Relaxed structures: Ca2AsCl

One point defect at a time was put into Ca2AsCl: Cl vacancy; As vacancy; Cl interstitial. The perfect cell has 36 atoms. Its lattice was held, and the atoms relaxed.

A neutral Cl vacancy in Ca2AsCl (P3m1), 36-atom cell, spin-polarized, relaxed in PBEsol (VASP):
{"group": "R3m", "cell": {"a": 12.938, "c": 21.688}, "sites": [["As", "9b", 0.2212, 0.1106, 0.8186], ["As", "9b", 0.2214, 0.1107, 0.1487], ["As", "9b", 0.222, 0.111, 0.4859], ["Ca", "3a", 0, 0, 0.2111], ["Ca", "3a", 0, 0, 0.5472], ["Ca", "3a", 0, 0, 0.8824], ["Ca", "9b", 0.1054, 0.5527, 0.7455], ["Ca", "9b", 0.1105, 0.221, 0.746], ["Ca", "9b", 0.111, 0.2219, 0.4135], ["Ca", "18c", 0.0001, 0.3351, 0.5464], ["Cl", "3a", 0, 0, 0.3383], ["Cl", "3a", 0, 0, 0.6731], ["Cl", "18c", 0.0016, 0.3375, 0.0059]]}

A neutral As vacancy in Ca2AsCl (P3m1), 36-atom cell, spin-polarized, relaxed in PBEsol (VASP):
{"group": "R3m", "cell": {"a": 12.938, "c": 21.688}, "sites": [["As", "3a", 0, 0, 0.3713], ["As", "3a", 0, 0, 0.7093], ["As", "18c", 0.0014, 0.3302, 0.0404], ["Ca", "9b", 0.1043, 0.2086, 0.1031], ["Ca", "9b", 0.1077, 0.5538, 0.4361], ["Ca", "9b", 0.1107, 0.2213, 0.4339], ["Ca", "9b", 0.2198, 0.4397, 0.6327], ["Ca", "9b", 0.2215, 0.1108, 0.6362], ["Ca", "9b", 0.2217, 0.4434, 0.9665], ["Cl", "9b", 0.1008, 0.5504, 0.8956], ["Cl", "9b", 0.1083, 0.2167, 0.896], ["Cl", "9b", 0.1106, 0.2213, 0.5608]]}

A neutral Cl interstitial in Ca2AsCl (P3m1), 36-atom cell, relaxed in PBEsol (VASP):
{"group": "R3m", "cell": {"a": 12.938, "c": 21.688}, "sites": [["As", "9b", 0.1091, 0.5545, 0.2642], ["As", "9b", 0.1101, 0.5551, 0.5953], ["As", "9b", 0.1111, 0.2221, 0.2593], ["Ca", "3a", 0, 0, 0.1875], ["Ca", "3a", 0, 0, 0.5242], ["Ca", "3a", 0, 0, 0.8557], ["Ca", "9b", 0.2123, 0.1061, 0.9958], ["Ca", "9b", 0.2212, 0.4423, 0.3249], ["Ca", "9b", 0.2213, 0.1106, 0.323], ["Ca", "18c", 0.0045, 0.3349, 0.5228], ["Cl", "3a", 0, 0, 0.0619], ["Cl", "9b", 0.1948, 0.3895, 0.7822], ["Cl", "9b", 0.2182, 0.1091, 0.4493], ["Cl", "9b", 0.2221, 0.4441, 0.4507]]}
